Relaxed point defects in Al7BN8 (Cm)

Each is one defect in a periodic cell, named by the atoms that it adds and removes. Nearby atoms may have rearranged, and its site needn't be the most stable one. Unless it was free, the lattice is the bulk crystal's, which may come from another functional.

Al in place of one N atom (Al43B6N47, charge -3, atomic moments summing to 0.5 μB), loosely relaxed in r2SCAN:
96
Lattice="9.7652 0 0.0056 4.8826 -9.1364 0.0028 -0.0178 0 -10.5572" pbc="T T T"
N 12.857 -6.094 -10.527
N 7.975 -3.045 -10.532
Al 5.008 0 -10.518
Al 7.346 -7.634 -9.752
Al 2.463 -1.505 -9.757
N 5.485 -7.631 -9.718
N 10.358 -7.528 -9.716
N 5.477 -1.612 -9.731
N 10.368 -1.505 -9.716
Al 12.236 -7.586 -9.609
Al 2.465 -4.613 -9.627
N 5.471 -4.565 -9.627
N 10.353 -4.569 -9.62
Al 7.347 -4.525 -9.625
Al 7.354 -1.553 -9.614
Al 9.699 -7.594 -7.991
Al 4.82 -1.546 -8.01
N 7.782 -7.702 -7.904
Al 5.02 -7.547 -7.929
Al 4.949 -4.578 -7.851
Al 9.905 -1.591 -7.926
N 2.901 -1.439 -7.909
N 12.919 -7.4 -7.835
N 3.043 -4.676 -7.801
Al 9.832 -4.559 -7.845
N 7.925 -4.464 -7.798
N 8.039 -1.745 -7.841
N 10.6 -6.079 -7.055
N 5.718 -3.057 -7.06
N 0.709 0 -7.127
B 2.359 -0.004 -7.083
N 5.555 -6.074 -6.986
Al 7.382 -6.1 -6.972
B 12.248 -6.103 -7.016
N 10.437 -3.064 -6.981
Al 2.499 -3.041 -6.976
B 7.366 -3.038 -7.022
Al 7.827 -0.004 -6.94
Al 5.641 -0.01 -6.598
N 2.636 -0.002 -5.524
N 12.756 -6.096 -5.417
N 7.873 -3.044 -5.418
Al 9.925 -6.163 -5.278
Al 4.884 -6.082 -5.278
N 8.036 -6.113 -5.25
Al 9.766 -3.054 -5.273
N 3.155 -3.025 -5.255
Al 5.042 -2.975 -5.283
Al 0.412 0 -5.228
N 8.301 -0.001 -5.131
Al 9.418 -9.117 -4.663
Al 12.298 -7.688 -4.371
N 5.496 -4.571 -4.391
Al 7.377 -4.594 -4.385
N 10.378 -4.563 -4.387
Al 2.493 -4.544 -4.388
Al 7.417 -1.451 -4.373
Al 7.39 -7.588 -4.272
N 5.529 -7.513 -4.318
N 10.412 -1.622 -4.316
Al 2.51 -1.547 -4.28
N 10.457 -7.533 -4.186
N 5.569 -1.585 -4.21
Al 4.969 -7.609 -2.571
Al 9.818 -4.598 -2.611
Al 4.936 -4.539 -2.616
Al 9.854 -1.528 -2.569
N 12.831 -7.756 -2.479
Al 9.764 -7.617 -2.508
N 7.905 -4.624 -2.54
N 3.024 -4.514 -2.543
Al 4.882 -1.512 -2.521
N 7.949 -1.383 -2.483
N 7.86 -7.282 -2.406
N 2.977 -1.852 -2.415
Al 2.595 0 -1.88
N 0.71 0.001 -1.758
N 10.405 -6.07 -1.698
Al 12.24 -6.128 -1.707
N 5.668 -6.038 -1.731
B 7.313 -6.019 -1.702
B 2.43 -3.118 -1.709
N 5.522 -3.061 -1.712
N 10.552 -3.097 -1.727
Al 7.357 -3.009 -1.711
N 5.745 0.001 -1.681
B 7.352 0 -1.705
N 7.851 -6.029 -0.102
N 2.969 -3.109 -0.109
Al 0.01 0 -0.052
N 3.151 -0.001 -0.06
N 7.881 -0.001 -0.081
Al 4.976 -6.078 -0.001
Al 9.744 -6.037 -0.014
Al 4.86 -3.101 -0.027
Al 9.859 -3.059 0.002

B in place of one N atom (Al42B7N47, charge -2), loosely relaxed in r2SCAN:
96
Lattice="9.7652 0 0.0056 4.8826 -9.1364 0.0028 -0.0178 0 -10.5572" pbc="T T T"
Al 4.995 -6.058 -10.545
N 12.884 -6.07 -10.542
N 8.002 -3.067 -10.544
Al 9.878 -3.078 -10.541
Al 0.006 0 -10.496
N 3.113 -0.001 -10.516
Al 4.99 0.001 -10.53
N 5.481 -7.577 -9.673
N 10.384 -7.591 -9.658
Al 12.254 -7.566 -9.65
Al 7.372 -1.57 -9.654
N 10.364 -1.557 -9.669
N 5.503 -1.544 -9.662
Al 7.355 -7.644 -9.607
Al 2.479 -4.592 -9.64
N 10.364 -4.619 -9.638
N 5.481 -4.517 -9.641
Al 7.362 -4.545 -9.637
Al 2.473 -1.495 -9.61
Al 4.897 -7.571 -7.856
Al 9.897 -7.629 -7.856
Al 9.819 -4.588 -7.856
Al 4.935 -4.548 -7.859
Al 9.78 -1.564 -7.852
Al 5.016 -1.508 -7.861
N 8.017 -7.696 -7.822
N 12.738 -7.414 -7.818
N 3.025 -4.677 -7.808
N 7.909 -4.463 -7.805
N 7.855 -1.725 -7.821
N 3.137 -1.447 -7.828
B 5.676 -9.134 -7.02
B 7.353 -9.133 -7.006
Al 7.371 -6.121 -6.995
N 10.586 -6.089 -7.003
B 12.202 -6.087 -7.015
N 5.536 -6.026 -7.011
B 7.319 -3.052 -7.017
N 10.418 -3.109 -7.008
Al 2.488 -3.017 -6.999
N 5.703 -3.046 -7.005
N 5.618 0 -6.995
Al 7.509 -0.001 -6.977
N 12.752 -6.091 -5.391
N 7.868 -3.047 -5.394
Al 4.892 -6.126 -5.294
N 8.002 -6.102 -5.255
Al 9.879 -6.089 -5.261
N 3.119 -3.036 -5.258
Al 4.996 -3.048 -5.263
Al 9.774 -3.011 -5.291
N 3.076 -0.001 -5.347
Al 4.944 -0.001 -5.276
Al 0.074 0 -5.233
N 7.949 -0.001 -5.182
Al 7.365 -7.609 -4.375
N 5.491 -4.596 -4.366
Al 7.372 -4.603 -4.384
Al 2.489 -4.535 -4.387
N 10.373 -4.541 -4.364
Al 2.481 -1.529 -4.378
N 5.486 -7.575 -4.282
N 10.386 -7.616 -4.339
Al 12.256 -7.63 -4.341
N 10.369 -1.56 -4.28
N 5.503 -1.521 -4.341
Al 7.373 -1.508 -4.344
Al 9.828 -7.603 -2.577
Al 4.953 -4.559 -2.596
Al 9.835 -4.578 -2.594
Al 4.945 -1.534 -2.579
N 12.799 -7.737 -2.487
Al 4.954 -7.623 -2.536
N 7.917 -7.491 -2.508
N 7.918 -4.693 -2.53
N 3.037 -4.447 -2.534
N 3.033 -1.65 -2.511
Al 9.838 -1.514 -2.533
N 7.918 -1.402 -2.49
N 10.584 -9.135 -1.73
N 5.708 -6.067 -1.733
B 7.335 -6.095 -1.714
N 10.418 -6.087 -1.719
Al 12.259 -6.083 -1.7
Al 7.376 -3.055 -1.703
N 10.59 -3.068 -1.73
B 2.452 -3.045 -1.717
N 5.536 -3.049 -1.721
N 0.658 0 -1.678
Al 2.495 -0.002 -1.685
B 7.342 -0.001 -1.699
N 7.867 -6.092 -0.125
N 2.984 -3.047 -0.129
N 7.88 0 -0.101
Al 9.758 -6.103 0
Al 4.876 -3.032 -0.003

B in place of one N atom (Al42B7N47, charge -1, atomic moments summing to 0.6 μB), loosely relaxed in r2SCAN:
96
Lattice="9.7652 0 0.0056 4.8826 -9.1364 0.0028 -0.0178 0 -10.5572" pbc="T T T"
Al 5.002 -6.081 -10.525
N 12.892 -6.083 -10.535
N 8.008 -3.064 -10.545
Al 9.885 -3.07 -10.55
Al -0.001 -0.005 -10.515
N 3.112 -0.003 -10.519
Al 4.991 -0.002 -10.531
N 10.382 -7.592 -9.654
Al 12.25 -7.576 -9.654
Al 7.365 -1.571 -9.663
N 5.5 -1.55 -9.661
N 10.366 -1.543 -9.656
N 5.477 -7.616 -9.61
Al 7.364 -7.648 -9.607
Al 2.481 -4.599 -9.644
N 10.365 -4.613 -9.641
N 5.483 -4.528 -9.636
Al 7.364 -4.544 -9.641
Al 2.484 -1.501 -9.616
Al 9.889 -7.628 -7.859
Al 9.823 -4.593 -7.859
Al 4.938 -4.542 -7.856
Al 9.762 -1.626 -7.868
Al 5.013 -1.515 -7.865
N 8.006 -7.708 -7.813
Al 4.868 -7.516 -7.81
N 12.737 -7.437 -7.807
N 3.027 -4.687 -7.808
N 7.912 -4.459 -7.806
N 7.853 -1.714 -7.82
N 3.138 -1.444 -7.822
B 0.852 -0.019 -7.062
Al 7.377 -6.111 -6.988
N 10.586 -6.093 -7.003
B 12.196 -6.086 -7.007
N 5.537 -6.014 -6.987
B 7.314 -3.056 -7.013
N 10.42 -3.114 -6.996
Al 2.496 -3.03 -6.996
N 5.704 -3.045 -7.002
B 2.54 -0.007 -7.011
N 5.59 -0.002 -6.996
Al 7.447 -0.009 -6.982
N 12.75 -6.089 -5.387
N 7.868 -3.044 -5.393
N 3.055 0 -5.368
Al 9.812 -9.135 -5.273
Al 4.888 -6.088 -5.271
N 8.006 -6.095 -5.253
Al 9.882 -6.087 -5.258
N 3.122 -3.038 -5.257
Al 5 -3.042 -5.257
Al 9.768 -3.029 -5.283
Al 4.929 -9.089 -5.23
N 12.835 -9.131 -5.206
Al 7.374 -7.598 -4.372
Al 7.374 -4.6 -4.374
Al 2.49 -4.532 -4.377
N 10.374 -4.539 -4.356
Al 2.49 -1.532 -4.381
N 5.49 -7.567 -4.305
N 10.378 -7.62 -4.342
Al 12.246 -7.626 -4.344
N 5.494 -4.582 -4.348
N 5.499 -1.509 -4.343
Al 7.369 -1.505 -4.35
N 10.368 -1.524 -4.341
Al 9.832 -7.602 -2.574
Al 4.954 -4.558 -2.579
Al 9.834 -4.579 -2.586
Al 4.949 -1.534 -2.576
Al 9.842 -1.504 -2.563
N 12.801 -7.739 -2.498
Al 4.954 -7.62 -2.544
N 7.918 -7.492 -2.511
N 7.919 -4.696 -2.524
N 3.038 -4.447 -2.528
N 3.032 -1.648 -2.519
N 7.924 -1.4 -2.505
N 5.542 -9.133 -1.687
N 10.586 -9.135 -1.73
N 5.708 -6.08 -1.721
B 7.337 -6.098 -1.712
N 10.422 -6.088 -1.715
Al 12.263 -6.086 -1.698
Al 7.381 -3.053 -1.705
N 10.591 -3.053 -1.745
B 2.455 -3.044 -1.723
N 5.54 -3.046 -1.717
Al 2.498 -0.002 -1.689
B 7.341 -0.001 -1.71
N 7.862 -6.099 -0.12
N 2.981 -3.05 -0.13
N 7.879 -0.004 -0.107
Al 9.758 -6.103 0
Al 4.876 -3.041 -0.003
